Relaxed point defects in CdZn3Sn4N8 (C2)

Each is one defect in a periodic cell, named by the atoms that it adds and removes. Nearby atoms may have rearranged, and its site needn't be the most stable one. Unless it was free, the lattice is the bulk crystal's, which may come from another functional.

N in place of one Cd atom (Cd3N33Sn16Zn12, charge +1), loosely relaxed in r2SCAN+rVV10:
64
Lattice="0 9.6084 0 -10.713 0 0.0006 -4.2975 4.8042 8.5902" pbc="T T T"
Cd -5.399 7.198 0.01
N -0.408 0.352 0.169
N -1.333 1.007 0.456
N -7.055 3.718 0.602
N -1.699 6.119 0.585
N -7.071 8.539 0.571
Sn -8.559 2.373 1.098
Sn -3.188 4.813 1.098
Sn -8.627 7.266 1.071
Sn -3.347 9.416 1.181
N -4.784 1.125 1.717
N -10.16 3.527 1.733
N -4.81 5.906 1.73
N -10.231 8.343 1.747
Zn -6.46 4.814 2.182
Zn -11.79 7.193 2.179
Zn -6.477 9.593 2.177
Zn -11.701 2.551 2.438
N -2.648 3.563 2.667
N -8.025 6.031 2.675
N -8.007 10.808 2.728
N -2.657 8.358 2.774
Sn -9.628 9.598 3.235
Sn -4.271 2.412 3.26
Sn -9.601 4.822 3.263
Sn -4.294 7.151 3.292
N -5.911 3.583 3.727
N -11.279 5.963 3.727
N -5.916 8.383 3.726
N -11.265 10.783 3.771
Zn -7.528 7.217 4.23
Zn -7.495 2.403 4.291
Zn -12.842 4.793 4.293
Zn -12.849 9.614 4.321
N -9.068 3.575 4.846
N -3.703 10.803 4.833
N -3.711 5.946 4.857
N -9.078 8.379 4.85
Sn -10.736 7.194 5.315
Sn -5.364 9.658 5.278
Sn -5.336 4.751 5.362
Sn -10.708 12.012 5.377
N -6.993 5.96 5.822
N -12.345 3.584 5.856
N -12.335 8.405 5.863
N -6.984 10.804 5.883
Zn -8.599 4.808 6.394
Zn -13.9 7.194 6.388
Zn -8.556 9.617 6.366
Zn -13.921 12.027 6.416
N -10.225 5.892 6.837
N -4.795 8.356 6.804
N -10.167 10.703 6.874
N -4.806 13.123 6.875
Sn -6.475 7.315 7.233
Sn -11.901 4.817 7.474
Sn -11.81 9.597 7.486
Sn -6.396 12.026 7.479
N -13.33 6.175 7.984
N -7.937 8.471 8.013
N -13.304 10.923 7.986
N -7.94 13.335 7.985
Cd -9.697 7.179 8.558
Cd -14.996 9.616 8.586

N in place of one Cd atom (Cd3N33Sn16Zn12, charge +3), loosely relaxed in r2SCAN+rVV10:
64
Lattice="0 9.6084 0 -10.713 0 0.0006 -4.2975 4.8042 8.5902" pbc="T T T"
N -10.57 0.366 0.482
N -1.092 0.975 0.543
N -7.103 3.656 0.566
N -1.718 6.128 0.562
N -7.077 8.577 0.572
Sn -8.616 7.306 1.019
Sn -3.207 4.781 1.06
Sn -3.08 9.522 1.148
Sn -8.596 2.435 1.224
N -10.345 8.901 1.329
N -4.683 1.09 1.684
N -4.841 5.892 1.692
N -10.208 3.554 1.769
Zn -6.491 4.823 2.165
Zn -1.232 7.151 2.171
Zn -6.383 9.612 2.169
Zn -11.757 2.466 2.341
N -8.103 6.108 2.644
N -2.653 3.561 2.653
N -7.985 10.798 2.745
N -2.662 8.367 2.788
Sn -4.283 2.395 3.237
Sn -4.322 7.168 3.247
Sn -9.642 4.856 3.279
Sn -9.636 9.699 3.323
N -5.951 3.58 3.687
N -11.295 6.037 3.683
N -5.938 8.383 3.718
N -11.307 10.8 3.805
Zn -2.158 4.792 4.234
Zn -7.506 7.219 4.271
Zn -2.185 9.604 4.347
Zn -7.495 12.036 4.347
N -3.735 5.937 4.825
N -9.14 8.357 4.797
N -3.747 10.787 4.826
N -9.094 3.615 4.861
Sn -5.372 4.739 5.343
Sn -10.804 7.207 5.322
Sn -5.403 9.635 5.297
Sn -10.725 12.035 5.395
N -12.397 3.599 5.83
N -7.001 5.981 5.849
N -12.408 8.365 5.937
N -7.028 10.792 5.888
Zn -3.296 7.231 6.271
Zn -8.606 4.838 6.43
Zn -8.551 9.562 6.407
Zn -3.275 12.025 6.367
N -4.802 8.361 6.827
N -10.361 5.911 6.868
N -10.183 10.692 6.884
N -4.804 13.156 6.879
Sn -6.33 7.154 7.405
Sn -6.401 12.053 7.45
Sn -11.966 4.764 7.469
Sn -11.843 9.618 7.493
N -7.877 8.389 7.995
N -13.341 10.964 7.973
N -7.914 13.38 8.007
N -13.874 5.817 8.361
Cd -9.656 7.152 8.575
Cd -4.306 9.624 8.586
Cd -9.635 12.054 8.582

N in place of one Cd atom (Cd3N33Sn16Zn12, charge -1), loosely relaxed in r2SCAN+rVV10:
64
Lattice="0 9.6084 0 -10.713 0 0.0006 -4.2975 4.8042 8.5902" pbc="T T T"
Cd -5.375 2.333 0.015
Cd -10.681 4.742 0.022
N -1.463 1.379 0.575
N -7.109 3.618 0.601
N -1.667 6.082 0.598
N -7.01 8.467 0.575
Sn -8.627 2.263 1.099
Sn -3.167 4.785 1.121
Sn -8.588 7.241 1.093
Sn -3.043 9.569 1.115
N -4.68 1.08 1.717
N -4.814 5.873 1.708
N -10.19 8.345 1.699
N -10.119 3.534 1.805
Zn -6.409 9.589 2.132
Zn -6.456 4.754 2.188
Zn -11.73 7.185 2.177
Zn -11.707 2.429 2.288
N -2.612 3.573 2.718
N -7.99 5.996 2.691
N -2.613 8.349 2.737
N -7.996 10.757 2.748
Sn -4.278 7.172 3.224
Sn -9.63 9.544 3.244
Sn -4.231 2.39 3.263
Sn -9.578 4.811 3.301
N -5.89 3.56 3.736
N -5.905 8.38 3.704
N -11.256 5.959 3.758
N -11.25 10.753 3.795
Zn -7.485 7.192 4.248
Zn -12.819 4.778 4.335
Zn -12.823 9.556 4.323
Zn -7.488 12 4.29
N -3.729 5.952 4.817
N -3.672 10.753 4.821
N -9.053 3.552 4.877
N -9.07 8.35 4.874
Sn -5.387 9.671 5.253
Sn -5.331 4.745 5.406
Sn -10.702 7.148 5.363
Sn -10.713 12.008 5.378
N -6.988 5.967 5.831
N -12.313 3.595 5.918
N -12.344 8.326 5.935
N -7.008 10.802 5.879
Zn -3.294 7.257 6.265
Zn -8.552 4.771 6.42
Zn -8.556 9.608 6.39
Zn -13.859 11.981 6.407
N -4.878 8.415 6.779
N -4.752 13.016 6.809
N -10.175 5.853 6.87
N -10.177 10.687 6.883
Sn -6.495 7.278 7.332
Sn -11.797 9.576 7.52
Sn -6.346 11.994 7.483
Sn -11.944 4.893 7.578
N -7.977 8.5 8.022
N -13.297 10.883 8.013
N -7.847 13.327 8.011
N -4.81 5.841 8.133
N -14.373 6.369 8.122
Cd -9.599 12.031 8.573

N in place of one Cd atom (Cd3N33Sn16Zn12, charge -3), loosely relaxed in r2SCAN+rVV10:
64
Lattice="0 9.6084 0 -10.713 0 0.0006 -4.2975 4.8042 8.5902" pbc="T T T"
Cd -5.394 7.235 0.041
N -10.502 0.424 0.272
N -0.536 1.214 0.637
N -7.029 3.779 0.604
N -1.721 6.094 0.582
N -7.148 8.519 0.565
Sn -8.514 2.428 1.101
Sn -3.247 4.803 1.062
Sn -8.662 7.211 1.082
Sn -3.107 9.729 1.088
N -4.92 1.08 1.716
N -10.147 3.552 1.74
N -4.841 5.912 1.749
N -10.224 8.152 1.92
Zn -6.461 4.822 2.211
Zn -1.179 7.184 2.204
Zn -6.504 9.58 2.168
Zn -11.745 2.476 2.325
N -2.682 3.548 2.644
N -8.028 6.006 2.687
N -2.732 8.369 2.721
N -8.069 10.793 2.708
Sn -4.325 2.354 3.212
Sn -9.667 9.563 3.243
Sn -9.63 4.834 3.275
Sn -4.314 7.196 3.277
N -5.936 3.569 3.721
N -5.978 8.376 3.724
N -11.329 5.924 3.764
N -11.283 10.785 3.76
Zn -2.189 9.607 4.231
Zn -2.195 4.761 4.276
Zn -7.546 7.204 4.274
Zn -7.511 11.994 4.284
N -9.095 3.557 4.828
N -3.751 5.939 4.841
N -3.754 10.784 4.821
N -9.107 8.388 4.876
Sn -10.755 7.187 5.322
Sn -5.417 9.605 5.31
Sn -5.393 4.768 5.359
Sn -10.74 12.006 5.357
N -7.027 5.973 5.779
N -12.342 8.445 5.803
N -12.378 3.577 5.862
N -7.016 10.814 5.872
Zn -3.233 7.237 6.349
Zn -8.543 4.767 6.392
Zn -8.575 9.626 6.39
Zn -3.267 12.019 6.403
N -10.168 5.871 6.807
N -4.894 8.291 6.793
N -4.857 13.109 6.85
N -10.207 10.732 6.879
Sn -11.849 4.819 7.453
Sn -6.505 7.09 7.516
Sn -11.83 9.594 7.462
Sn -6.456 12.048 7.498
N -13.024 6.389 7.866
N -8.006 8.539 7.961
N -13.352 10.893 7.974
N -7.998 13.305 8.02
Cd -4.349 9.555 8.538
Cd -9.682 7.181 8.556

N in place of one Cd atom (Cd3N33Sn16Zn12, charge +2, atomic moments summing to 0.8 μB), loosely relaxed in r2SCAN+rVV10:
64
Lattice="0 9.6084 0 -10.713 0 0.0006 -4.2975 4.8042 8.5902" pbc="T T T"
Cd -0.005 4.812 0.001
Cd -5.353 7.259 0.002
N -10.58 0.318 0.427
N -1.104 1.04 0.606
N -7.108 3.661 0.575
N -1.717 6.126 0.56
N -7.088 8.574 0.57
Sn -8.652 7.325 1.012
Sn -3.205 4.78 1.065
Sn -3.049 9.54 1.13
Sn -8.611 2.415 1.211
N -10.326 8.861 1.355
N -4.678 1.082 1.687
N -4.837 5.894 1.698
N -10.2 3.563 1.778
Zn -6.499 4.83 2.157
Zn -1.203 7.18 2.151
Zn -6.398 9.618 2.166
Zn -11.751 2.417 2.283
N -8.103 6.122 2.638
N -2.645 3.551 2.652
N -2.654 8.377 2.778
N -7.982 10.806 2.756
Sn -4.282 2.396 3.238
Sn -4.307 7.176 3.239
Sn -9.637 4.859 3.276
Sn -9.646 9.693 3.294
N -5.949 3.586 3.684
N -11.289 6.051 3.68
N -5.931 8.384 3.718
N -11.305 10.799 3.82
Zn -2.148 4.791 4.228
Zn -7.503 2.427 4.333
Zn -7.51 7.222 4.274
Zn -2.181 9.604 4.346
N -3.73 5.945 4.821
N -9.137 8.366 4.803
N -3.754 10.779 4.828
N -9.095 3.625 4.867
Sn -5.374 4.751 5.331
Sn -10.798 7.213 5.329
Sn -5.41 9.625 5.309
Sn -10.724 12.035 5.392
N -12.395 3.6 5.827
N -7.003 5.985 5.852
N -12.409 8.363 5.946
N -7.03 10.792 5.886
Zn -3.296 7.214 6.3
Zn -8.613 4.84 6.438
Zn -8.549 9.554 6.407
Zn -3.27 12.022 6.363
N -4.813 8.349 6.837
N -10.376 5.908 6.876
N -10.176 10.697 6.888
N -4.818 13.148 6.854
Sn -6.319 7.119 7.444
Sn -6.411 12.05 7.449
Sn -12.003 4.77 7.477
Sn -11.835 9.623 7.501
N -7.871 8.383 7.998
N -13.343 10.96 7.968
N -7.921 13.372 8.011
N -13.832 5.833 8.354
Cd -9.662 7.156 8.582

N in place of one Cd atom (Cd3N33Sn16Zn12, charge -2, atomic moments summing to 0.7 μB), loosely relaxed in r2SCAN+rVV10:
64
Lattice="0 9.6084 0 -10.713 0 0.0006 -4.2975 4.8042 8.5902" pbc="T T T"
Cd -5.399 7.212 0.03
N -10.578 0.366 0.319
N -7.041 3.776 0.596
N -1.717 6.103 0.577
N -7.129 8.517 0.565
N -0.593 1.139 0.747
Sn -3.175 9.713 1.012
Sn -8.52 2.421 1.099
Sn -3.23 4.801 1.07
Sn -8.644 7.209 1.084
N -4.908 1.095 1.71
N -10.14 3.558 1.737
N -4.825 5.914 1.745
N -10.199 8.168 1.917
Zn -6.451 4.822 2.199
Zn -1.162 7.207 2.184
Zn -6.498 9.581 2.169
Zn -11.713 2.515 2.367
N -2.678 3.537 2.651
N -8.013 6.006 2.688
N -2.715 8.421 2.669
N -8.055 10.797 2.711
Sn -4.323 2.356 3.227
Sn -9.622 4.844 3.267
Sn -4.293 7.218 3.25
Sn -9.649 9.569 3.259
N -5.93 3.576 3.719
N -5.96 8.377 3.722
N -11.323 5.94 3.751
N -11.279 10.782 3.768
Zn -2.188 9.61 4.236
Zn -2.18 4.774 4.278
Zn -7.535 7.205 4.274
Zn -7.505 12 4.283
N -9.097 3.559 4.819
N -3.739 5.963 4.819
N -3.759 10.772 4.832
N -9.098 8.384 4.883
Sn -5.381 4.786 5.346
Sn -10.757 7.194 5.319
Sn -5.417 9.586 5.326
Sn -10.738 12.009 5.359
N -7.022 5.975 5.788
N -12.359 8.434 5.806
N -12.375 3.582 5.859
N -7.01 10.809 5.868
Zn -8.555 4.774 6.372
Zn -3.242 7.216 6.362
Zn -8.572 9.625 6.394
Zn -3.265 12.026 6.404
N -10.178 5.878 6.809
N -4.908 8.265 6.826
N -4.853 13.125 6.839
N -10.21 10.725 6.87
Sn -11.855 4.819 7.459
Sn -6.538 7.087 7.517
Sn -11.839 9.595 7.454
Sn -6.443 12.042 7.481
N -13.087 6.342 7.891
N -8.002 8.54 7.97
N -13.351 10.901 7.974
N -8.009 13.284 7.981
Cd -9.695 7.197 8.55
Cd -4.343 9.562 8.544

N in place of one Zn atom (Cd4N33Sn16Zn11, charge +1), loosely relaxed in r2SCAN+rVV10:
64
Lattice="0 9.6084 0 -10.713 0 0.0006 -4.2975 4.8042 8.5902" pbc="T T T"
Cd -5.346 2.409 0.025
N -7.079 3.76 0.445
N -1.656 1.349 0.609
N -1.739 6.174 0.635
N -7.062 8.542 0.567
Sn -8.536 2.424 1.079
Sn -3.204 4.803 1.13
Sn -8.542 7.208 1.094
Sn -3.113 9.662 1.244
N -10.137 3.561 1.695
N -4.811 5.956 1.733
N -10.164 8.333 1.732
N -4.784 1.104 1.765
Zn -6.46 4.812 2.117
Zn -11.77 2.454 2.191
Zn -11.657 7.105 2.179
Zn -6.423 9.603 2.168
N -2.666 3.595 2.716
N -7.996 6.011 2.705
N -7.956 10.82 2.673
N -2.546 8.394 3.189
Sn -9.599 9.651 3.238
Sn -4.273 2.401 3.295
Sn -9.557 4.753 3.261
Sn -4.348 7.114 3.358
N -11.116 10.912 3.648
N -5.961 3.593 3.674
N -11.251 5.897 3.707
N -5.924 8.389 3.745
Zn -2.151 4.763 4.292
Zn -7.508 7.198 4.294
N -12.852 9.094 4.286
Zn -7.507 12.001 4.287
N -9.095 8.394 4.839
N -9.041 3.611 4.916
N -3.773 5.875 4.881
N -3.85 10.865 4.92
Sn -10.681 7.137 5.233
Sn -5.46 4.742 5.329
Sn -5.409 9.641 5.341
Sn -10.725 12.02 5.287
N -12.536 8.366 5.431
N -12.341 3.596 5.866
N -7.014 6.012 5.885
N -7.05 10.818 5.901
Zn -3.338 7.125 6.381
Zn -8.588 9.605 6.414
Zn -3.229 12.046 6.38
Zn -8.559 4.83 6.47
N -10.224 10.716 6.821
N -10.215 5.969 6.85
N -4.849 8.338 6.855
N -4.872 13.141 6.881
Sn -11.896 9.658 7.335
Sn -11.821 4.81 7.453
Sn -6.463 7.21 7.489
Sn -6.486 12.029 7.499
N -13.292 6.173 7.948
N -7.952 8.538 8.013
N -13.348 10.958 7.973
N -7.934 13.375 8.136
Cd -14.985 4.826 8.58
Cd -4.327 9.644 8.584
Cd -9.669 12.02 8.566

N in place of one Zn atom (Cd4N33Sn16Zn11, charge +3), loosely relaxed in r2SCAN+rVV10:
64
Lattice="0 9.6084 0 -10.713 0 0.0006 -4.2975 4.8042 8.5902" pbc="T T T"
Cd -0.08 4.736 0.043
Cd -5.355 7.2 0.006
Cd -5.39 2.469 0.072
N -7.161 3.852 0.516
N -1.655 1.27 0.556
N -1.694 6.117 0.646
N -7.057 8.527 0.56
Sn -8.563 2.414 1.074
Sn -8.606 7.32 1.104
Sn -3.19 9.629 1.129
Sn -3.202 4.776 1.151
N -10.168 3.527 1.732
N -4.806 5.923 1.746
N -10.222 8.373 1.74
N -4.79 1.139 1.84
Zn -6.46 4.843 2.149
Zn -11.781 2.377 2.17
Zn -11.815 7.235 2.228
Zn -6.448 9.625 2.189
N -8.031 6.033 2.632
N -2.612 3.573 2.745
N -7.998 10.828 2.688
N -2.686 8.444 2.754
Sn -9.624 4.819 3.249
Sn -4.235 2.454 3.329
Sn -4.263 7.201 3.272
Sn -9.6 9.637 3.271
N -5.92 3.58 3.72
N -11.247 6.017 3.73
N -5.907 8.402 3.741
N -11.261 10.805 3.737
Zn -7.512 2.416 4.269
Zn -12.792 4.811 4.306
Zn -7.492 7.186 4.267
Zn -12.698 9.537 4.262
N -9.041 3.602 4.825
N -3.69 5.96 4.847
N -9.039 8.388 4.847
Sn -5.312 4.777 5.272
Sn -10.672 7.182 5.342
N -3.755 11.001 5.3
Sn -10.735 12.079 5.309
Sn -5.484 9.541 5.393
N -12.272 3.672 5.834
N -12.346 8.355 5.818
N -6.927 5.939 5.859
N -7.032 10.813 5.872
Zn -8.555 4.802 6.384
Zn -3.196 7.185 6.383
Zn -8.623 9.587 6.427
N -3.711 11.666 6.521
N -10.231 10.761 6.838
N -4.562 12.727 6.803
N -10.117 5.969 6.918
N -4.827 8.295 6.87
Sn -11.866 9.642 7.331
Sn -11.776 4.819 7.423
Sn -6.471 7.172 7.481
N -13.655 11.14 7.536
Sn -6.527 11.916 7.533
N -13.299 6.114 7.973
N -7.943 8.528 8.012
N -7.905 13.346 7.993
Cd -14.966 4.781 8.536

N in place of one Zn atom (Cd4N33Sn16Zn11, charge -1), loosely relaxed in r2SCAN+rVV10:
64
Lattice="0 9.6084 0 -10.713 0 0.0006 -4.2975 4.8042 8.5902" pbc="T T T"
Cd -5.339 7.218 0.009
Cd -0.054 9.577 0.012
N -1.709 1.354 0.543
N -1.73 6.069 0.594
N -7.072 8.516 0.556
N -7.075 3.716 0.655
Sn -8.595 2.398 1.121
Sn -3.201 9.62 1.086
Sn -3.243 4.758 1.158
Sn -8.562 7.225 1.156
N -4.848 1.102 1.656
N -10.213 3.56 1.678
N -4.866 5.888 1.737
N -10.205 8.314 1.757
Zn -6.457 9.592 2.133
Zn -1.14 2.419 2.176
Zn -6.488 4.817 2.217
Zn -1.152 7.219 2.202
N -2.748 8.328 2.582
N -8.056 6.004 2.741
N -7.986 10.797 2.703
N -2.775 3.504 2.782
Sn -9.682 4.807 3.235
Sn -4.303 7.21 3.241
Sn -4.449 2.278 3.303
Sn -9.629 9.621 3.263
N -11.057 10.988 3.647
N -5.997 3.61 3.747
N -11.332 5.97 3.733
N -6 8.339 3.677
Zn -7.57 2.425 4.284
Zn -2.199 4.784 4.286
Zn -7.537 7.188 4.309
N -12.846 9.899 4.641
N -9.082 3.647 4.844
N -3.757 5.979 4.846
N -9.108 8.376 4.851
Sn -5.47 9.722 5.145
N -2.822 10.661 5.148
Sn -5.393 4.797 5.323
Sn -10.756 7.192 5.324
Sn -10.698 12.05 5.331
N -12.316 3.652 5.885
N -6.977 6.015 5.876
N -7.106 10.815 5.866
N -12.289 8.205 6.145
Zn -8.54 4.818 6.389
Zn -3.257 7.219 6.39
Zn -8.62 9.601 6.407
Zn -13.809 12.186 6.623
N -4.873 8.423 6.706
N -10.152 5.907 6.842
N -4.848 13.052 6.814
N -10.219 10.742 6.86
Sn -6.447 7.269 7.436
Sn -11.8 4.872 7.49
Sn -11.794 9.589 7.53
Sn -6.498 11.96 7.481
N -13.378 6.093 8.027
N -7.969 8.537 8.001
N -7.943 13.336 7.962
N -13.29 10.929 8.057
Cd -4.32 9.614 8.51
Cd -9.684 7.232 8.561

N in place of one Zn atom (Cd4N33Sn16Zn11, charge +2, atomic moments summing to 0.8 μB), loosely relaxed in r2SCAN+rVV10:
64
Lattice="0 9.6084 0 -10.713 0 0.0006 -4.2975 4.8042 8.5902" pbc="T T T"
Cd -0.086 4.75 0.029
Cd -5.346 7.201 0.001
Cd -5.402 2.467 0.08
N -7.164 3.857 0.521
N -1.662 1.27 0.553
N -7.059 8.524 0.558
N -1.718 6.117 0.66
Sn -8.629 7.293 1.03
Sn -8.568 2.42 1.078
Sn -3.191 9.622 1.129
Sn -3.214 4.777 1.15
N -10.179 3.528 1.728
N -10.222 8.363 1.721
N -4.788 1.136 1.846
N -4.817 5.926 1.754
Zn -11.784 2.376 2.168
Zn -6.467 4.842 2.166
Zn -11.823 7.241 2.23
Zn -6.451 9.612 2.191
N -8.047 6.043 2.606
N -2.616 3.575 2.74
N -8.002 10.825 2.687
N -2.688 8.458 2.773
Sn -9.63 4.827 3.239
Sn -4.219 2.438 3.35
Sn -4.267 7.202 3.28
Sn -9.603 9.62 3.256
N -5.907 3.574 3.73
N -11.251 6.024 3.736
N -11.255 10.798 3.733
N -5.906 8.404 3.751
Zn -7.504 2.406 4.276
Zn -12.793 4.812 4.3
Zn -7.487 7.184 4.255
Zn -12.731 9.578 4.298
N -9.042 3.604 4.813
N -3.684 5.963 4.849
N -9.043 8.38 4.841
Sn -5.284 4.751 5.3
Sn -10.682 7.195 5.349
N -3.736 10.984 5.281
Sn -10.727 12.073 5.302
Sn -5.451 9.563 5.4
N -12.264 3.673 5.831
N -6.919 5.921 5.849
N -12.349 8.37 5.837
N -7.038 10.802 5.878
Zn -8.549 4.795 6.38
Zn -3.199 7.192 6.392
Zn -8.615 9.592 6.42
N -3.608 11.74 6.486
N -10.228 10.759 6.834
N -4.574 12.743 6.808
N -10.116 5.969 6.914
N -4.844 8.277 6.87
Sn -11.891 9.677 7.347
Sn -11.773 4.82 7.427
Sn -6.483 7.166 7.469
Sn -6.487 11.92 7.525
N -13.673 11.082 7.595
N -13.295 6.116 7.978
N -7.955 8.519 8.014
N -7.896 13.339 7.993
Cd -14.974 4.781 8.522

N in place of one Zn atom (Cd4N33Sn16Zn11, charge +4, atomic moments summing to 0.7 μB), loosely relaxed in r2SCAN+rVV10:
64
Lattice="0 9.6084 0 -10.713 0 0.0006 -4.2975 4.8042 8.5902" pbc="T T T"
Cd -0.067 4.748 0.037
Cd -5.339 7.198 0.016
Cd -5.387 2.471 0.078
N -7.165 3.84 0.519
N -1.662 1.273 0.559
N -1.687 6.112 0.644
N -7.063 8.502 0.57
Sn -8.577 2.418 1.09
Sn -3.207 4.779 1.14
Sn -8.623 7.3 1.106
Sn -3.189 9.623 1.132
N -10.181 3.531 1.734
N -4.809 5.918 1.749
N -10.24 8.345 1.747
N -4.802 1.125 1.829
Zn -6.464 4.842 2.145
Zn -11.791 2.38 2.165
Zn -1.12 7.219 2.237
Zn -6.456 9.62 2.203
N -8.033 6.032 2.638
N -2.629 3.567 2.739
N -8.012 10.819 2.692
N -2.687 8.437 2.757
Sn -9.619 4.816 3.241
Sn -4.261 2.451 3.306
Sn -4.272 7.204 3.269
Sn -9.608 9.616 3.263
N -5.938 3.579 3.714
N -5.912 8.401 3.746
N -11.271 10.795 3.727
N -11.261 5.985 3.758
Zn -7.508 2.404 4.269
Zn -2.134 4.826 4.257
Zn -7.495 7.193 4.272
Zn -12.714 9.534 4.267
N -9.04 3.61 4.833
N -3.705 5.959 4.85
N -9.047 8.386 4.852
Sn -5.335 4.782 5.261
Sn -10.678 7.192 5.344
N -3.728 11.017 5.28
Sn -10.654 12.009 5.282
Sn -5.474 9.543 5.391
N -12.139 3.78 5.784
N -12.352 8.35 5.822
N -6.936 5.948 5.861
N -7.022 10.815 5.875
Zn -8.544 4.807 6.395
Zn -3.204 7.184 6.382
Zn -8.607 9.583 6.429
N -3.675 11.697 6.495
N -4.54 12.749 6.785
N -10.124 5.958 6.911
N -4.82 8.304 6.872
N -10.232 10.755 6.855
Sn -11.868 9.626 7.339
Sn -11.763 4.876 7.519
Sn -6.465 7.177 7.482
N -13.615 11.172 7.513
Sn -6.513 11.921 7.536
N -13.327 6.116 7.986
N -7.947 8.521 8.01
N -7.901 13.343 7.993
Cd -4.276 14.38 8.55

N in place of one Sn atom (Cd4N33Sn15Zn12, charge +1), loosely relaxed in r2SCAN+rVV10:
64
Lattice="0 9.6084 0 -10.713 0 0.0006 -4.2975 4.8042 8.5902" pbc="T T T"
Cd -5.367 7.194 0.016
Cd -10.632 0.151 0.078
Cd -5.495 2.43 0.095
N -1.732 1.326 0.554
N -7.515 3.493 0.601
N -1.688 6.113 0.619
N -7.052 8.564 0.605
N -8.708 2.782 0.65
Sn -3.194 4.787 1.118
Sn -8.561 7.244 1.109
Sn -3.219 9.609 1.111
N -9.75 3.247 1.411
N -4.856 5.852 1.743
N -10.16 8.372 1.749
N -4.81 1.133 1.76
Zn -11.757 2.306 2.138
Zn -11.764 7.218 2.196
Zn -6.477 9.661 2.231
Zn -6.483 4.743 2.266
N -2.564 3.583 2.708
N -7.983 5.998 2.677
N -2.654 8.382 2.704
N -7.924 10.77 2.853
Sn -9.503 4.693 3.157
Sn -4.218 2.4 3.278
Sn -4.268 7.177 3.257
Sn -9.533 9.675 3.272
N -11.19 5.878 3.652
N -5.9 8.357 3.735
N -11.255 10.827 3.748
N -5.874 3.569 3.778
Zn -12.808 4.797 4.294
Zn -7.5 7.212 4.282
Zn -2.132 9.617 4.256
Zn -7.49 11.976 4.29
N -9.082 3.569 4.84
N -3.679 5.975 4.88
N -9.078 8.363 4.862
N -3.703 10.791 4.885
Sn -10.686 7.152 5.258
Sn -5.399 9.626 5.302
Sn -5.348 4.808 5.363
Sn -10.759 12.048 5.367
N -6.999 5.987 5.849
N -12.336 8.348 5.815
N -6.974 10.823 5.936
N -12.359 3.691 5.968
Zn -3.253 7.303 6.343
Zn -8.568 4.806 6.392
Zn -8.565 9.611 6.399
Zn -13.919 12.055 6.42
N -10.176 5.969 6.878
N -4.887 8.326 6.852
N -10.223 10.698 6.876
N -4.783 13.208 6.948
Sn -11.876 9.588 7.406
Sn -6.532 7.214 7.458
Sn -6.419 12.045 7.512
Sn -11.786 4.935 7.581
N -8.052 8.509 8.033
N -13.321 10.917 8.014
N -7.969 13.325 8.002
N -13.254 6.574 8.352
Cd -4.333 9.628 8.546

N in place of one Sn atom (Cd4N33Sn15Zn12, charge -1), loosely relaxed in r2SCAN+rVV10:
64
Lattice="0 9.6084 0 -10.713 0 0.0006 -4.2975 4.8042 8.5902" pbc="T T T"
Cd -5.328 2.387 0.019
Cd -5.348 7.188 0.006
Cd -10.524 0.246 0.101
Cd -10.671 4.726 0.05
N -7.384 3.447 0.402
N -8.098 2.33 0.502
N -1.692 1.339 0.58
N -1.673 6.131 0.636
N -7.058 8.528 0.604
Sn -3.171 4.807 1.131
Sn -8.581 7.211 1.119
Sn -3.19 9.626 1.111
N -10.194 3.458 1.711
N -4.875 5.838 1.733
N -10.164 8.38 1.745
N -4.821 1.118 1.75
Zn -11.757 2.428 2.197
Zn -6.528 4.716 2.232
Zn -11.769 7.227 2.217
Zn -6.498 9.645 2.215
N -2.683 3.591 2.74
N -8.03 5.959 2.684
N -2.687 8.381 2.691
N -7.881 10.652 3.067
Sn -9.659 4.702 3.174
Sn -4.291 7.167 3.248
Sn -4.301 2.414 3.274
Sn -9.569 9.663 3.301
N -11.267 5.971 3.739
N -5.913 8.337 3.734
N -5.937 3.593 3.795
N -11.3 10.793 3.755
Zn -2.181 9.642 4.217
Zn -12.847 4.812 4.285
Zn -7.526 7.194 4.277
Zn -7.543 12.025 4.343
N -9.107 3.618 4.884
N -3.707 5.987 4.88
N -9.094 8.342 4.895
N -3.764 10.804 4.866
Sn -10.733 7.186 5.307
Sn -5.445 9.63 5.299
Sn -10.742 12.03 5.321
Sn -5.366 4.824 5.372
N -12.357 8.429 5.728
N -12.368 3.637 5.902
N -6.998 6.01 5.877
N -6.967 10.858 5.988
Zn -3.215 7.334 6.325
Zn -8.557 4.809 6.405
Zn -8.557 9.633 6.388
Zn -3.236 12.045 6.408
N -4.864 8.351 6.829
N -10.198 5.94 6.885
N -10.219 10.72 6.855
N -4.767 13.255 6.971
Sn -11.896 9.613 7.345
Sn -11.778 4.812 7.513
Sn -6.465 7.23 7.475
Sn -6.382 12.064 7.554
N -7.982 8.542 8.019
N -13.331 10.946 7.988
N -7.957 13.337 8.016
N -13.044 6.563 8.056
